Relaxed surfaces of Ag2HgGeS4 (Pc)

Miller indices refer to the conventional cell with roughly a = 6.7 Å, b = 7.0 Å, c = 10.6 Å, beta = 129.4°. A slab's termination, or an adsorbate's site, needn't be the most stable one. Unless it was free, the lattice is the bulk crystal's, which may come from another functional.

A (010) slab with CO added as an adsorbate (8 Ag, 1 C, 4 Ge, 4 Hg, 1 O and 16 S atoms), relaxed in r2SCAN with the first 22 atoms held:
34
Lattice="6.6621 0 0 -0.0439 8.0347 0 0 0 25.9271" pbc="T T F"
S 3.945 6.327 5.734
S 4.011 1.936 5.946
Hg 6.335 1.917 6.694
Ag 6.119 5.844 6.668
S 1.059 7.913 6.798
Ge 3.347 0.023 6.917
Ag 3.506 4.239 7.075
S 0.88 4.009 7.503
S 4.112 0.059 9.048
Ag -0.024 7.962 9.137
S 4.438 3.983 9.495
Ge 0.007 4.016 9.572
Ag 3.183 1.979 10.445
Hg 3.263 6.086 10.377
S 0.677 2.116 10.537
S 0.697 5.894 10.558
S 4.051 1.876 12.869
S 3.986 6.133 12.89
Ag 6.492 5.997 12.982
Hg 6.616 2.069 13.05
S 1.085 8 13.932
Ge 3.316 8.034 13.855
Ag 3.324 3.956 14.252
S 0.767 4.062 14.38
S 4.149 8.026 15.937
Ag 0.084 8.03 16.321
Ge 0.028 3.908 16.506
S 4.435 3.86 16.559
Hg 2.988 5.948 16.686
Ag 3.111 1.861 17.498
S 0.699 5.789 17.535
S 0.646 2.122 17.614
C 4.051 1.515 19.409
O 4.448 1.786 20.43

A (010) slab (8 Ag, 4 Ge, 4 Hg and 16 S atoms), relaxed in r2SCAN with the first 22 atoms held:
32
Lattice="6.6621 0 0 -0.0439 8.0347 0 0 0 25.9271" pbc="T T F"
S 3.945 6.327 5.734
S 4.011 1.936 5.946
Hg 6.335 1.917 6.694
Ag 6.119 5.844 6.668
S 1.059 7.913 6.798
Ge 3.347 0.023 6.917
Ag 3.506 4.239 7.075
S 0.88 4.009 7.503
S 4.112 0.059 9.048
Ag -0.024 7.962 9.137
S 4.438 3.983 9.495
Ge 0.007 4.016 9.572
Ag 3.183 1.979 10.445
Hg 3.263 6.086 10.377
S 0.677 2.116 10.537
S 0.697 5.894 10.558
S 4.051 1.876 12.869
S 3.986 6.133 12.89
Ag 6.492 5.997 12.982
Hg 6.616 2.069 13.05
S 1.085 8 13.932
Ge 3.316 8.034 13.855
Ag 3.319 3.936 14.306
S 0.752 4.076 14.385
S 4.185 8.03 15.926
Ag 0.188 0.239 16.344
Ge -0.012 4.048 16.516
S 4.407 3.902 16.642
Hg 2.973 5.936 16.733
Ag 2.795 1.824 16.755
S 0.651 5.963 17.481
S 0.632 2.32 17.703
